Relaxed point defects in HgCuInTe3 (I-42d)

Each is one defect in a periodic cell, named by the atoms that it adds and removes. Nearby atoms may have rearranged, and its site needn't be the most stable one. Unless it was free, the lattice is the bulk crystal's, which may come from another functional.

One interstitial Hg atom (Cu16Hg17In16Te48, charge +2), relaxed in r2SCAN:
97
Lattice="0 12.6525 0 12.6525 6.3262 0 3.1631 -3.1631 -19.1654" pbc="T T T"
Hg 6.299 6.398 -19.152
Hg 6.261 0.001 -19.108
Hg 12.622 6.34 -19.146
Hg 9.44 9.495 -19.131
Hg 3.267 9.559 -19.073
Te 10.76 1.833 -17.529
Te 4.579 1.489 -17.388
Te 8 4.879 -17.423
Te 14.352 4.898 -17.42
Te 4.599 7.755 -17.372
Te 10.943 7.782 -17.397
Te 8.007 11.193 -17.394
Te 14.426 10.914 -17.304
Hg 12.01 12.084 -16.863
In 6.365 3.121 -15.925
In 12.701 3.228 -15.882
Cu 9.507 6.282 -15.866
In 6.336 9.444 -15.898
Cu 9.582 12.618 -15.874
Cu 3.169 -0.038 -15.84
Cu 3.149 6.22 -15.841
In 12.742 9.169 -15.737
Te 8.142 1.529 -14.364
Te 8.092 7.835 -14.37
Te 4.579 11.038 -14.365
Te 14.41 14.178 -14.386
Te 4.62 4.703 -14.345
Te 10.899 4.744 -14.333
Te 10.922 10.948 -14.261
Te 14.523 7.752 -14.175
Cu 9.505 3.146 -12.872
Cu 3.175 9.447 -12.895
Cu 3.234 3.162 -12.82
Cu 9.395 9.385 -12.793
In 6.343 12.617 -12.793
In 12.653 6.232 -12.677
In 6.34 6.288 -12.749
In 12.686 12.648 -12.713
Te 4.683 1.674 -11.298
Te 14.379 4.53 -11.279
Te 8.053 4.597 -11.308
Te 4.631 8 -11.325
Te 10.967 8.005 -11.298
Te 8.017 10.932 -11.297
Te 14.383 10.926 -11.3
Te 10.954 14.342 -11.308
Hg 3.181 -0.028 -9.597
Hg 6.357 3.154 -9.553
Hg 3.173 6.327 -9.564
Hg 9.476 6.311 -9.559
Hg 6.314 9.449 -9.571
Hg 12.673 9.473 -9.557
Hg 9.489 12.643 -9.573
Hg 12.657 15.761 -9.535
Te 1.471 1.429 -7.856
Te 4.868 11.165 -7.85
Te 11.195 11.184 -7.854
Te 4.869 4.847 -7.845
Te 11.192 4.842 -7.848
Te 1.476 7.764 -7.816
Te 7.782 7.778 -7.83
Te 7.794 14.1 -7.831
In 3.138 3.165 -6.389
In 9.477 3.167 -6.373
In 3.159 9.493 -6.368
In 9.473 9.51 -6.381
Cu 6.305 6.314 -6.288
Cu 12.646 6.3 -6.303
Cu 6.304 12.64 -6.305
Cu 12.633 12.641 -6.292
Te 4.716 1.384 -4.834
Te 1.559 4.923 -4.809
Te 7.903 4.933 -4.797
Te 4.744 7.731 -4.803
Te 11.07 7.736 -4.845
Te 1.593 11.267 -4.793
Te 7.91 11.292 -4.803
Te 11.068 14.059 -4.809
Cu 9.506 6.348 -3.353
In 6.293 3.146 -3.315
Cu 3.138 6.353 -3.346
In 6.322 9.524 -3.287
In 12.652 9.466 -3.261
Cu 3.181 12.662 -3.299
Cu 9.5 12.692 -3.312
In 12.654 15.808 -3.281
Te 4.518 4.782 -1.824
Te 1.734 7.845 -1.771
Te 8.055 7.841 -1.811
Te 10.906 11.146 -1.787
Te 7.978 14.112 -1.758
Te 11.087 17.66 -1.802
Te 1.718 1.472 -1.747
Te 4.64 11.193 -1.742
Hg 9.088 16.337 -0.533
Hg 5.965 6.654 -0.403
Hg 0.119 6.176 -0.235

One interstitial Hg atom (Cu16Hg17In16Te48, charge +1, atomic moments summing to 0.7 μB), relaxed in r2SCAN:
97
Lattice="0 12.6525 0 12.6525 6.3262 0 3.1631 -3.1631 -19.1654" pbc="T T T"
Hg 3.222 -3.101 -19.113
Hg 6.278 6.314 -19.148
Hg 11.078 11.126 -17.585
Te 10.973 1.648 -17.454
Te 4.595 1.491 -17.393
Te 8.001 4.884 -17.411
Te 14.357 4.894 -17.414
Te 10.967 7.74 -17.378
Te 4.613 7.784 -17.409
Te 7.846 11.188 -17.446
Te 14.359 11.183 -17.394
In 6.347 3.146 -15.93
In 12.709 3.213 -15.873
In 6.292 9.443 -15.867
Cu 9.533 12.596 -15.93
Cu 3.174 -0.026 -15.846
Cu 3.158 6.312 -15.85
Cu 9.478 6.3 -15.847
In 12.739 9.388 -15.793
Te 8.138 1.543 -14.403
Te 4.585 4.734 -14.369
Te 10.908 4.763 -14.341
Te 14.497 7.841 -14.27
Te 8.1 7.888 -14.348
Te 10.922 11.045 -14.254
Te 4.569 11.069 -14.337
Te 14.441 14.229 -14.342
Cu 9.513 3.145 -12.898
Cu 3.224 3.17 -12.839
In 6.331 6.311 -12.78
Cu 3.187 9.491 -12.846
Cu 9.476 9.457 -12.821
In 6.365 12.645 -12.797
In 12.664 6.3 -12.728
In 12.687 12.679 -12.729
Te 4.682 1.695 -11.31
Te 8.037 4.597 -11.341
Te 14.371 4.6 -11.282
Te 4.642 8.014 -11.309
Te 10.967 8.018 -11.29
Te 8.033 10.945 -11.3
Te 14.379 10.941 -11.306
Te 10.959 14.37 -11.299
Hg 3.191 0.008 -9.585
Hg 6.364 3.157 -9.558
Hg 3.175 6.326 -9.565
Hg 9.479 6.298 -9.588
Hg 6.338 9.468 -9.568
Hg 12.676 9.485 -9.562
Hg 9.494 12.661 -9.575
Hg 12.669 15.801 -9.537
Te 1.479 1.454 -7.84
Te 4.875 4.848 -7.843
Te 11.192 4.861 -7.836
Te 1.472 7.772 -7.818
Te 7.793 7.771 -7.837
Te 4.878 11.18 -7.849
Te 11.196 11.186 -7.85
Te 7.801 14.11 -7.818
In 3.157 3.172 -6.364
In 9.49 3.173 -6.353
In 3.177 9.494 -6.37
In 9.486 9.495 -6.378
Cu 6.31 6.315 -6.287
Cu 12.643 6.33 -6.292
Cu 6.31 12.643 -6.286
Cu 12.636 12.636 -6.279
Te 4.749 1.413 -4.806
Te 1.587 4.938 -4.787
Te 7.914 4.947 -4.793
Te 4.75 7.73 -4.8
Te 11.076 7.748 -4.808
Te 1.597 11.267 -4.809
Te 7.918 11.269 -4.802
Te 11.079 14.06 -4.793
In 6.327 3.178 -3.258
Cu 3.181 6.341 -3.307
Cu 9.499 6.36 -3.32
In 6.359 9.48 -3.268
Cu 3.17 12.687 -3.322
Cu 9.514 12.656 -3.312
In 12.697 15.802 -3.26
In 12.649 9.504 -3.239
Te 1.7 1.475 -1.766
Te 4.628 4.864 -1.76
Te 8.047 7.809 -1.757
Te 4.569 11.122 -1.806
Te 8.018 14.121 -1.789
Te 11.065 17.61 -1.812
Te 1.707 7.78 -1.746
Te 10.957 11.194 -1.739
Hg 9.55 16.027 -0.17
Hg 3.051 3.258 -0.053
Hg 6.248 6.435 -0.073
Hg 6.169 12.547 -0.064
Hg 9.488 9.504 -0.009
Hg 12.642 12.677 -0.004

One interstitial In atom (Cu16Hg16In17Te48, charge +3), relaxed in r2SCAN:
97
Lattice="0 12.6525 0 12.6525 6.3262 0 3.1631 -3.1631 -19.1654" pbc="T T T"
Hg 6.34 -0.034 -19.09
Hg 6.293 6.376 -19.095
Te 10.969 1.667 -17.536
Te 14.409 4.903 -17.481
Te 10.885 7.754 -17.465
Te 14.313 10.998 -17.521
Te 4.62 1.468 -17.395
Te 8.017 4.86 -17.404
Te 4.564 7.781 -17.361
Te 8.087 11.2 -17.37
In 12.629 12.652 -15.982
Cu 3.144 -0.007 -15.866
In 6.332 3.155 -15.92
In 12.63 3.446 -15.923
Cu 2.994 6.287 -15.865
Cu 9.48 6.32 -15.865
In 12.678 9.197 -15.912
In 6.333 9.485 -15.932
Cu 9.667 12.674 -15.869
Te 8.13 1.562 -14.391
Te 4.539 4.757 -14.396
Te 8.066 7.879 -14.385
Te 4.597 11.103 -14.403
Te 10.835 4.805 -14.293
Te 14.48 7.845 -14.278
Te 10.968 10.991 -14.26
Te 14.326 14.295 -14.271
Cu 3.229 3.17 -12.861
Cu 9.459 3.16 -12.867
In 6.358 0.01 -12.8
In 6.304 6.304 -12.796
Cu 9.359 9.362 -12.757
Cu 3.324 9.622 -12.775
In 12.659 6.315 -12.718
In 12.654 12.643 -12.461
Te 4.661 1.689 -11.321
Te 8.007 4.62 -11.324
Te 14.346 4.592 -11.287
Te 4.628 7.997 -11.31
Te 10.976 8.041 -11.285
Te 8.021 10.963 -11.305
Te 14.425 10.895 -11.25
Te 10.887 14.394 -11.248
Hg 3.189 0.005 -9.58
Hg 6.336 3.156 -9.559
Hg 9.456 6.321 -9.583
Hg 6.326 9.469 -9.562
Hg 3.179 6.333 -9.505
Hg 12.665 9.48 -9.501
Hg 9.459 12.64 -9.51
Hg 12.653 15.799 -9.507
Te 11.173 4.873 -7.85
Te 4.873 11.177 -7.853
Te 1.475 1.433 -7.831
Te 4.878 4.841 -7.827
Te 1.463 7.781 -7.809
Te 7.781 7.778 -7.836
Te 11.182 11.181 -7.822
Te 7.77 14.12 -7.816
In 3.16 3.155 -6.361
In 9.484 3.173 -6.367
In 3.17 9.5 -6.359
In 9.472 9.482 -6.355
Cu 6.314 6.314 -6.285
Cu 12.636 6.308 -6.291
Cu 6.307 12.638 -6.289
Cu 12.635 12.639 -6.281
Te 4.742 1.388 -4.803
Te 1.575 4.926 -4.802
Te 7.914 4.941 -4.794
Te 4.758 7.731 -4.804
Te 11.076 7.72 -4.807
Te 1.595 11.277 -4.8
Te 7.91 11.273 -4.796
Te 11.071 14.06 -4.807
In 6.338 3.154 -3.29
Cu 3.177 6.33 -3.342
Cu 9.512 6.324 -3.323
In 6.32 9.516 -3.259
In 12.67 9.463 -3.258
Cu 3.179 12.666 -3.302
Cu 9.503 12.679 -3.322
In 12.656 15.825 -3.289
Te 4.554 4.776 -1.8
Te 8.061 7.817 -1.792
Te 1.779 7.866 -1.802
Te 10.928 11.161 -1.789
Te 7.972 14.06 -1.775
Te 11.021 17.571 -1.773
Te 1.744 1.483 -1.738
Te 4.589 11.166 -1.74
Hg 0.313 6.049 -0.337
Hg 6.009 6.613 -0.348
Hg 9.474 15.836 -0.283
Hg 9.477 9.502 -0.006
Hg 0.1 12.648 -0.023
Hg 6.23 12.662 -0.027

One interstitial In atom (Cu16Hg16In17Te48, charge +1), relaxed in r2SCAN:
97
Lattice="0 12.6525 0 12.6525 6.3262 0 3.1631 -3.1631 -19.1654" pbc="T T T"
Hg 3.212 -3.124 -19.125
Hg 6.271 6.3 -19.134
In 10.995 11.147 -17.596
Te 7.844 11.199 -17.46
Te 4.603 1.466 -17.397
Te 10.97 1.625 -17.45
Te 8.005 4.872 -17.408
Te 14.358 4.874 -17.413
Te 10.961 7.694 -17.407
Te 4.613 7.782 -17.397
Te 14.435 11.136 -17.405
In 6.325 3.152 -15.925
In 12.694 3.207 -15.865
In 6.298 9.45 -15.869
Cu 9.458 12.656 -15.89
Cu 3.162 -0.031 -15.845
Cu 3.159 6.305 -15.843
Cu 9.479 6.293 -15.845
In 12.729 9.374 -15.837
Te 8.101 1.582 -14.357
Te 4.577 4.743 -14.351
Te 8.101 7.89 -14.353
Te 10.898 4.757 -14.331
Te 14.478 7.844 -14.281
Te 4.563 11.068 -14.338
Te 10.912 11.06 -14.274
Te 14.43 14.224 -14.345
Cu 9.509 3.168 -12.863
Cu 3.177 9.487 -12.856
Cu 3.209 3.167 -12.84
In 6.335 6.317 -12.775
Cu 9.479 9.47 -12.837
In 6.342 12.644 -12.783
In 12.653 6.3 -12.731
In 12.677 12.678 -12.735
Te 4.655 1.689 -11.303
Te 8.031 4.611 -11.317
Te 14.363 4.6 -11.292
Te 4.635 8.019 -11.311
Te 10.959 8.022 -11.299
Te 8.027 10.941 -11.306
Te 14.369 10.941 -11.31
Te 10.952 14.361 -11.298
Hg 3.166 0 -9.577
Hg 6.347 3.154 -9.561
Hg 3.168 6.327 -9.576
Hg 9.484 6.315 -9.58
Hg 6.329 9.473 -9.571
Hg 12.667 9.485 -9.57
Hg 9.489 12.648 -9.576
Hg 12.661 15.8 -9.553
Te 1.462 1.454 -7.839
Te 4.864 4.849 -7.849
Te 11.187 4.851 -7.845
Te 1.463 7.77 -7.831
Te 7.786 7.776 -7.841
Te 4.868 11.179 -7.85
Te 11.193 11.18 -7.848
Te 7.792 14.103 -7.827
In 3.151 3.168 -6.371
In 3.165 9.487 -6.382
In 9.475 9.495 -6.38
In 9.485 15.815 -6.362
Cu 6.31 6.311 -6.298
Cu 12.633 6.318 -6.299
Cu 6.308 12.639 -6.288
Cu 12.634 12.639 -6.286
Te 4.744 1.411 -4.813
Te 1.58 4.932 -4.799
Te 7.91 4.938 -4.803
Te 4.746 7.724 -4.821
Te 11.072 7.743 -4.822
Te 1.583 11.257 -4.822
Te 7.915 11.269 -4.798
Te 11.076 14.055 -4.798
In 6.333 3.165 -3.264
Cu 3.183 6.331 -3.329
Cu 9.49 6.364 -3.34
In 6.347 9.473 -3.283
In 12.641 9.499 -3.255
Cu 3.151 12.687 -3.347
Cu 9.508 12.66 -3.307
In 12.687 15.801 -3.268
Te 1.685 1.467 -1.78
Te 4.63 4.86 -1.776
Te 1.718 7.78 -1.769
Te 8.035 7.8 -1.77
Te 4.531 11.101 -1.837
Te 8.023 14.122 -1.779
Te 11.045 17.608 -1.826
Te 10.953 11.181 -1.749
Hg 3.04 3.256 -0.089
Hg 6.249 6.421 -0.077
Hg 6.171 12.466 -0.103
Hg 9.707 15.94 -0.102
Hg 0.042 6.299 -0.047
Hg 9.508 9.469 -0.022

One interstitial In atom (Cu16Hg16In17Te48, charge +2, atomic moments summing to 0.7 μB), relaxed in r2SCAN:
97
Lattice="0 12.6525 0 12.6525 6.3262 0 3.1631 -3.1631 -19.1654" pbc="T T T"
Hg 6.357 -0.038 -19.108
Hg 6.28 6.38 -19.115
Te 10.907 1.678 -17.569
Te 14.38 10.975 -17.566
Te 14.395 4.899 -17.47
Te 10.892 7.749 -17.455
Te 4.639 1.445 -17.402
Te 7.996 4.875 -17.414
Te 4.565 7.791 -17.373
Te 8.082 11.183 -17.379
In 12.641 12.652 -15.975
Cu 3.147 -0.008 -15.863
In 6.331 3.153 -15.924
In 12.643 3.372 -15.928
Cu 2.997 6.284 -15.883
Cu 9.464 6.315 -15.861
In 12.669 9.262 -15.923
In 6.329 9.484 -15.928
Cu 9.653 12.663 -15.877
Te 8.139 1.569 -14.392
Te 4.531 4.752 -14.398
Te 8.063 7.879 -14.369
Te 4.596 11.106 -14.384
Te 10.85 4.796 -14.315
Te 14.463 7.857 -14.301
Te 14.426 14.34 -14.251
Te 10.895 10.949 -14.244
Cu 3.208 3.172 -12.865
Cu 9.478 3.165 -12.869
In 6.362 0.019 -12.799
In 6.296 6.298 -12.796
Cu 9.378 9.374 -12.758
Cu 3.306 9.611 -12.77
In 12.66 6.317 -12.733
In 12.661 12.649 -12.572
Te 4.653 1.699 -11.324
Te 8.01 4.617 -11.326
Te 14.351 4.614 -11.276
Te 4.637 8.003 -11.296
Te 10.971 8.022 -11.275
Te 14.4 10.913 -11.269
Te 8.013 10.959 -11.294
Te 10.912 14.379 -11.271
Hg 3.185 0.018 -9.573
Hg 6.335 3.157 -9.566
Hg 9.463 6.309 -9.579
Hg 6.331 9.467 -9.551
Hg 3.167 6.329 -9.525
Hg 12.664 9.484 -9.519
Hg 9.469 12.645 -9.529
Hg 12.654 15.797 -9.526
Te 1.469 1.444 -7.826
Te 4.872 4.845 -7.832
Te 11.176 4.86 -7.844
Te 1.462 7.781 -7.815
Te 7.786 7.772 -7.828
Te 4.867 11.18 -7.849
Te 11.184 11.181 -7.827
Te 7.775 14.119 -7.821
In 3.161 3.16 -6.358
In 9.483 3.166 -6.357
In 3.164 9.498 -6.358
In 9.477 9.483 -6.351
Cu 6.313 6.309 -6.283
Cu 12.636 6.306 -6.292
Cu 6.308 12.639 -6.29
Cu 12.637 12.64 -6.284
Te 4.747 1.393 -4.803
Te 1.572 4.926 -4.802
Te 7.912 4.938 -4.788
Te 4.758 7.734 -4.807
Te 11.079 7.717 -4.806
Te 1.591 11.274 -4.796
Te 7.911 11.277 -4.796
Te 11.077 14.057 -4.801
In 6.334 3.157 -3.267
Cu 3.175 6.335 -3.348
Cu 9.508 6.334 -3.316
In 6.318 9.52 -3.257
In 12.67 9.463 -3.253
Cu 3.178 12.669 -3.305
Cu 9.505 12.675 -3.316
In 12.656 15.826 -3.268
Te 4.561 4.8 -1.798
Te 1.77 7.85 -1.798
Te 8.052 7.83 -1.795
Te 10.933 11.153 -1.791
Te 7.991 14.077 -1.768
Te 10.998 17.558 -1.767
Te 1.737 1.478 -1.742
Te 4.595 11.175 -1.744
Hg 0.244 6.104 -0.267
Hg 6.081 6.558 -0.278
Hg 9.48 15.83 -0.189
Hg 9.479 9.501 -0.004
Hg 0.069 12.655 -0.025
Hg 6.264 12.652 -0.029

Te in place of one Cu atom (Cu15Hg16In16Te49, charge +3), relaxed in r2SCAN:
96
Lattice="0 12.6525 0 12.6525 6.3262 0 3.1631 -3.1631 -19.1654" pbc="T T T"
Te 10.919 1.447 -17.467
Te 4.648 1.488 -17.479
Te 14.348 4.872 -17.479
Te 4.63 7.788 -17.483
Te 8.045 11.199 -17.473
Te 14.338 11.161 -17.482
Te 8.027 4.864 -17.443
Te 10.94 7.783 -17.435
In 12.56 3.239 -16.079
In 6.414 9.41 -16.07
Cu 3.074 0.108 -15.987
In 6.348 3.157 -15.982
Cu 3.249 6.214 -15.997
In 12.634 9.49 -15.982
Cu 9.465 6.326 -15.893
Cu 9.465 12.652 -15.895
Te 4.738 11.327 -14.637
Te 14.256 13.984 -14.635
Te 8.121 1.607 -14.394
Te 4.576 4.717 -14.395
Te 10.874 4.756 -14.391
Te 8.105 7.914 -14.372
Te 14.416 7.947 -14.384
Te 10.857 11.061 -14.413
Cu 3.18 3.179 -12.889
Cu 9.502 3.19 -12.889
In 6.383 6.255 -12.881
In 12.595 6.407 -12.888
Cu 9.51 9.497 -12.887
Te 3.132 9.493 -12.802
In 6.413 0.098 -12.745
In 12.566 12.552 -12.747
Te 4.646 1.744 -11.327
Te 8.037 4.613 -11.32
Te 10.942 8.039 -11.315
Te 14.34 10.911 -11.328
Te 8.046 10.959 -11.34
Te 10.935 14.346 -11.342
Te 14.178 4.861 -11.035
Te 4.786 7.792 -11.04
Hg 9.488 6.325 -9.586
Hg 6.371 3.158 -9.547
Hg 12.626 9.481 -9.544
Hg 6.484 9.61 -9.45
Hg 9.486 12.652 -9.531
Hg 3.352 0.196 -9.395
Hg 2.983 6.126 -9.391
Hg 12.496 15.66 -9.442
Te 1.443 1.484 -7.799
Te 4.879 4.813 -7.804
Te 11.163 4.872 -7.822
Te 1.449 7.787 -7.768
Te 7.803 7.754 -7.812
Te 4.88 11.175 -7.774
Te 11.184 11.179 -7.82
Te 7.792 14.113 -7.813
In 3.157 3.155 -6.287
Cu 6.311 6.304 -6.271
Cu 12.641 6.307 -6.275
In 3.16 9.488 -6.284
In 9.482 9.484 -6.32
Cu 12.626 12.628 -6.252
Cu 6.339 12.652 -6.251
In 9.479 15.818 -6.315
Te 4.758 1.391 -4.775
Te 1.576 4.937 -4.769
Te 7.905 4.944 -4.774
Te 4.761 7.717 -4.781
Te 11.085 7.717 -4.794
Te 1.577 11.269 -4.773
Te 7.917 11.258 -4.769
Te 11.073 14.055 -4.781
Cu 3.174 6.339 -3.303
Cu 9.503 6.347 -3.303
Cu 3.179 12.659 -3.297
Cu 9.504 12.668 -3.298
In 6.325 3.169 -3.219
In 6.335 9.49 -3.216
In 12.655 9.483 -3.223
In 12.652 15.818 -3.221
Te 1.708 1.458 -1.759
Te 4.615 4.863 -1.758
Te 1.709 7.792 -1.762
Te 8.031 7.784 -1.751
Te 4.631 11.188 -1.754
Te 10.946 11.182 -1.764
Te 8.032 14.118 -1.761
Te 10.942 17.513 -1.761
Hg 3.166 3.155 -0.051
Hg 12.646 6.327 -0.067
Hg 12.66 12.641 -0.076
Hg 6.308 6.333 -0.047
Hg 3.188 9.471 -0.048
Hg 9.453 9.523 -0.045
Hg 6.345 12.644 -0.045
Hg 9.472 15.826 -0.044

Te in place of one Cu atom (Cu15Hg16In16Te49, charge +1), loosely relaxed in r2SCAN:
96
Lattice="0 12.6525 0 12.6525 6.3262 0 3.1631 -3.1631 -19.1654" pbc="T T T"
Hg 6.33 -0.008 -19.159
Te 4.617 1.496 -17.461
Te 14.323 11.1 -17.531
Te 8.09 11.186 -17.493
Te 10.948 1.492 -17.426
Te 8.012 4.87 -17.439
Te 14.342 4.866 -17.444
Te 4.618 7.789 -17.436
Te 10.94 7.781 -17.431
Cu 3.015 0.147 -15.95
In 6.337 3.159 -15.961
In 12.587 3.259 -15.959
Cu 3.191 6.16 -16.029
In 6.406 9.459 -16.031
In 12.626 9.492 -15.958
Cu 9.465 6.323 -15.888
Cu 9.476 12.661 -15.903
Te 4.769 11.374 -14.637
Te 14.218 13.943 -14.625
Te 8.14 1.621 -14.393
Te 4.57 4.73 -14.391
Te 8.105 7.908 -14.375
Te 10.856 11.081 -14.397
Te 10.883 4.809 -14.35
Te 14.357 7.957 -14.333
Te 3.867 8.89 -13.253
Cu 9.588 3.141 -12.893
Cu 3.188 3.177 -12.881
Cu 9.469 9.529 -12.898
In 6.456 6.185 -12.849
In 6.384 0.149 -12.741
In 12.565 6.433 -12.728
In 12.577 12.573 -12.719
Te 4.596 1.731 -11.283
Te 8.111 4.522 -11.304
Te 14.245 4.72 -11.346
Te 10.861 8.104 -11.271
Te 14.343 10.913 -11.308
Te 8.017 10.996 -11.34
Te 10.981 14.349 -11.288
Te 4.98 7.647 -10.929
Hg 3.026 0.022 -9.604
Hg 6.336 3.163 -9.56
Hg 9.446 6.321 -9.571
Hg 12.617 15.965 -9.586
Hg 12.623 9.475 -9.53
Hg 9.483 12.68 -9.546
Hg 2.918 6.182 -9.358
Hg 6.47 9.696 -9.395
Te 1.444 1.489 -7.789
Te 4.853 4.829 -7.802
Te 11.13 4.883 -7.795
Te 7.8 7.801 -7.788
Te 1.372 7.882 -7.808
Te 11.168 11.195 -7.818
Te 4.779 11.254 -7.829
Te 7.773 14.119 -7.813
In 3.154 3.157 -6.296
Cu 6.308 6.315 -6.277
Cu 12.635 6.315 -6.272
In 3.155 9.495 -6.325
In 9.499 9.494 -6.304
Cu 6.302 12.646 -6.279
Cu 12.631 12.651 -6.277
In 9.459 15.815 -6.317
Te 4.749 1.392 -4.766
Te 7.893 4.944 -4.766
Te 1.576 4.953 -4.776
Te 4.75 7.73 -4.793
Te 11.081 7.721 -4.773
Te 1.573 11.268 -4.772
Te 7.89 11.263 -4.781
Te 11.072 14.06 -4.783
Cu 3.176 6.35 -3.3
Cu 9.493 6.346 -3.291
Cu 3.167 12.661 -3.284
Cu 9.49 12.67 -3.312
In 6.308 3.176 -3.211
In 6.323 9.492 -3.219
In 12.663 9.487 -3.228
In 12.64 15.829 -3.217
Te 1.706 7.806 -1.761
Te 10.921 11.158 -1.783
Te 8.04 14.138 -1.766
Te 1.706 1.472 -1.741
Te 4.603 4.868 -1.739
Te 8.018 7.791 -1.744
Te 4.624 11.184 -1.747
Te 10.94 17.525 -1.74
Hg 6.371 12.635 -0.063
Hg 12.651 12.612 -0.113
Hg 0.008 -0.003 -0.029
Hg 6.308 6.332 -0.021
Hg 3.155 9.496 -0.016
Hg 9.464 9.499 -0.012
Hg 9.464 15.845 -0.009

Te in place of one In atom (Cu16Hg16In15Te49, charge +1), relaxed in r2SCAN:
96
Lattice="0 12.6525 0 12.6525 6.3262 0 3.1631 -3.1631 -19.1654" pbc="T T T"
Hg 6.313 0.007 -19.151
Hg 6.316 6.335 -19.159
Hg 12.635 6.336 -19.162
Hg 3.162 9.485 -19.152
Hg 9.5 9.495 -19.159
Hg 15.811 9.493 -19.161
Hg 12.648 12.66 -19.158
Hg 9.498 3.171 -19.144
Te 4.615 1.465 -17.418
Te 10.95 1.458 -17.417
Te 8.014 4.866 -17.426
Te 14.339 4.864 -17.435
Te 4.621 7.785 -17.415
Te 10.944 7.785 -17.415
Te 8.018 11.188 -17.43
Te 14.343 11.191 -17.426
Cu 3.137 -0.008 -15.874
In 6.329 3.157 -15.937
In 12.656 3.159 -15.939
Cu 3.139 6.323 -15.868
Cu 9.465 6.32 -15.866
In 6.328 9.485 -15.938
In 12.652 9.484 -15.939
Cu 9.466 12.647 -15.869
Te 8.098 1.585 -14.365
Te 4.569 4.762 -14.386
Te 10.895 4.757 -14.384
Te 8.094 7.913 -14.366
Te 14.419 7.906 -14.371
Te 4.562 11.083 -14.385
Te 10.891 11.084 -14.385
Te 14.423 14.241 -14.364
Cu 3.186 3.175 -12.908
Cu 9.509 3.184 -12.891
Cu 3.184 9.507 -12.885
Cu 9.512 9.503 -12.891
In 6.332 -0.002 -12.817
In 6.331 6.33 -12.808
In 12.656 6.325 -12.809
In 12.653 12.656 -12.816
Te 4.637 1.713 -11.352
Te 14.347 10.932 -11.356
Te 8.027 4.621 -11.335
Te 14.356 4.614 -11.323
Te 4.628 8.036 -11.322
Te 10.958 8.026 -11.335
Te 8.027 10.94 -11.34
Te 10.952 14.356 -11.338
Hg 3.141 0.04 -9.632
Hg 6.328 3.161 -9.607
Hg 3.186 6.282 -9.639
Hg 9.487 6.327 -9.612
Hg 6.352 9.467 -9.59
Hg 12.663 9.473 -9.606
Hg 9.483 12.652 -9.621
Hg 12.635 15.822 -9.599
Te 4.859 4.847 -7.856
Te 11.183 4.86 -7.852
Te 1.327 7.618 -7.902
Te 11.171 11.163 -7.874
Te 4.994 11.345 -7.906
Te 7.802 14.129 -7.866
Te 1.465 1.466 -7.845
Te 7.789 7.773 -7.838
In 3.157 3.166 -6.359
In 9.486 3.168 -6.362
Te 3.138 9.483 -6.445
In 9.478 9.489 -6.363
Cu 6.33 6.287 -6.29
Cu 12.622 6.335 -6.3
Cu 12.576 12.564 -6.254
Cu 6.379 12.719 -6.253
Te 4.756 1.429 -4.778
Te 1.575 4.906 -4.774
Te 7.925 4.93 -4.776
Te 11.069 7.738 -4.792
Te 7.923 11.26 -4.78
Te 11.067 14.061 -4.793
Te 4.815 7.603 -4.718
Te 1.508 11.384 -4.715
Cu 3.162 6.299 -3.269
Cu 9.509 6.342 -3.293
Cu 3.191 12.68 -3.279
Cu 9.507 12.667 -3.288
In 6.345 3.174 -3.205
In 6.347 9.503 -3.207
In 12.644 9.485 -3.203
In 12.64 15.81 -3.206
Te 1.699 1.46 -1.739
Te 4.638 4.858 -1.726
Te 1.705 7.794 -1.746
Te 8.031 7.783 -1.746
Te 4.632 11.183 -1.74
Te 10.952 11.188 -1.736
Te 8.034 14.117 -1.739
Te 10.952 17.519 -1.741
